Relaxed crystal structures

RhGa (Pm-3m), relaxed in PBE:
{"group": "Pm-3m", "cell": {"a": 3.036}, "sites": [["Rh", "1a", 0, 0, 0], ["Ga", "1b", 0.5, 0.5, 0.5]]}

PtGa (P213), relaxed in PBE:
{"group": "P2_13", "cell": {"a": 4.972}, "sites": [["Pt", "4a", 0.1469, 0.1469, 0.1469], ["Ga", "4a", 0.8428, 0.8428, 0.8428]]}

Pt5Ga3 (Cmmm), relaxed in PBE:
{"group": "Cmmm", "cell": {"a": 8.085, "b": 7.561, "c": 4.005}, "sites": [["Pt", "2a", 0, 0, 0], ["Pt", "4e", 0.25, 0.25, 0], ["Pt", "4j", 0, 0.2936, 0.5], ["Ga", "2b", 0.5, 0, 0], ["Ga", "4h", 0.2127, 0, 0.5]]}

Pd2Ga (Pnma), relaxed in PBE:
{"group": "Pnma", "cell": {"a": 5.583, "b": 4.092, "c": 7.897}, "sites": [["Pd", "4c", 0.836, 0.25, 0.0662], ["Pd", "4c", 0.9584, 0.25, 0.7081], ["Ga", "4c", 0.295, 0.25, 0.1082]]}

Pd2HfGa (Fm-3m), relaxed in PBE:
{"group": "Fm-3m", "cell": {"a": 6.432}, "sites": [["Hf", "4a", 0, 0, 0], ["Ga", "4b", 0.5, 0.5, 0.5], ["Pd", "8c", 0.25, 0.25, 0.25]]}

ScPd2Ga (Fm-3m), relaxed in PBE:
{"group": "Fm-3m", "cell": {"a": 6.391}, "sites": [["Sc", "4a", 0, 0, 0], ["Ga", "4b", 0.5, 0.5, 0.5], ["Pd", "8c", 0.25, 0.25, 0.25]]}

RhPtGa2 (Fm-3m), relaxed in PBE:
{"group": "Fm-3m", "cell": {"a": 6.169}, "sites": [["Rh", "4a", 0, 0, 0], ["Pt", "4b", 0.5, 0.5, 0.5], ["Ga", "8c", 0.25, 0.25, 0.25]]}

Pt2Ga (Pnma), relaxed in PBE:
{"group": "Pnma", "cell": {"a": 5.562, "b": 4.112, "c": 8.026}, "sites": [["Pt", "4c", 0.8428, 0.25, 0.0706], ["Pt", "4c", 0.9553, 0.25, 0.7076], ["Ga", "4c", 0.305, 0.25, 0.104]]}

Pd5Ga3 (Pbam), relaxed in PBE:
{"group": "Pbam", "cell": {"a": 5.519, "b": 10.704, "c": 4.067}, "sites": [["Pd", "2c", 0, 0.5, 0], ["Pd", "4g", 0.094, 0.2322, 0], ["Pd", "4h", 0.3105, 0.3956, 0.5], ["Ga", "2a", 0, 0, 0], ["Ga", "4h", 0.3468, 0.1463, 0.5]]}

Pt5Ga3 (Pbam), relaxed in PBE:
{"group": "Pbam", "cell": {"a": 5.565, "b": 11.061, "c": 3.978}, "sites": [["Pt", "2c", 0, 0.5, 0], ["Pt", "4g", 0.0719, 0.2295, 0], ["Pt", "4h", 0.2897, 0.3923, 0.5], ["Ga", "2a", 0, 0, 0], ["Ga", "4h", 0.3271, 0.1426, 0.5]]}

Pt5Ga2Si (Pbam), relaxed in PBE:
{"group": "Pbam", "cell": {"a": 5.579, "b": 11.064, "c": 3.951}, "sites": [["Pt", "2c", 0, 0.5, 0], ["Pt", "4g", 0.0909, 0.2143, 0], ["Pt", "4h", 0.3121, 0.4057, 0.5], ["Si", "2a", 0, 0, 0], ["Ga", "4h", 0.3692, 0.1547, 0.5]]}

RhPt4Ga2Si (Pbam), relaxed in PBE:
{"group": "Pbam", "cell": {"a": 5.507, "b": 10.725, "c": 4.038}, "sites": [["Rh", "2c", 0, 0.5, 0], ["Pt", "4g", 0.1244, 0.2147, 0], ["Pt", "4h", 0.3245, 0.4001, 0.5], ["Si", "2a", 0, 0, 0], ["Ga", "4h", 0.3768, 0.1456, 0.5]]}

RhPt4Ga3 (Pbam), relaxed in PBE:
{"group": "Pbam", "cell": {"a": 5.509, "b": 10.816, "c": 4.035}, "sites": [["Rh", "2c", 0, 0.5, 0], ["Pt", "4g", 0.0984, 0.2304, 0], ["Pt", "4h", 0.3039, 0.3895, 0.5], ["Ga", "2a", 0, 0, 0], ["Ga", "4h", 0.3391, 0.1359, 0.5]]}

PdPt4Ga3 (Pbam), relaxed in PBE:
{"group": "Pbam", "cell": {"a": 5.525, "b": 10.971, "c": 4.024}, "sites": [["Pd", "2c", 0, 0.5, 0], ["Pt", "4g", 0.0844, 0.2297, 0], ["Pt", "4h", 0.2969, 0.3944, 0.5], ["Ga", "2a", 0, 0, 0], ["Ga", "4h", 0.3349, 0.1435, 0.5]]}

PdPt4Ga2Al (Pbam), relaxed in PBE:
{"group": "Pbam", "cell": {"a": 5.481, "b": 10.915, "c": 4.041}, "sites": [["Pd", "2c", 0, 0.5, 0], ["Pt", "4g", 0.0823, 0.2284, 0], ["Pt", "4h", 0.2993, 0.396, 0.5], ["Al", "2a", 0, 0, 0], ["Ga", "4h", 0.3304, 0.1417, 0.5]]}

PdPt4Ga3 (Cmmm), relaxed in PBE:
{"group": "Cmmm", "cell": {"a": 8.149, "b": 7.466, "c": 3.994}, "sites": [["Pd", "2a", 0, 0, 0], ["Pt", "4e", 0.25, 0.25, 0], ["Pt", "4j", 0, 0.2886, 0.5], ["Ga", "2b", 0.5, 0, 0], ["Ga", "4h", 0.2133, 0, 0.5]]}

NiPt4Ga3 (Pbam), relaxed in PBE:
{"group": "Pbam", "cell": {"a": 5.57, "b": 10.846, "c": 3.902}, "sites": [["Ni", "2c", 0, 0.5, 0], ["Pt", "4g", 0.0554, 0.2363, 0], ["Pt", "4h", 0.2711, 0.3997, 0.5], ["Ga", "2a", 0, 0, 0], ["Ga", "4h", 0.3155, 0.139, 0.5]]}
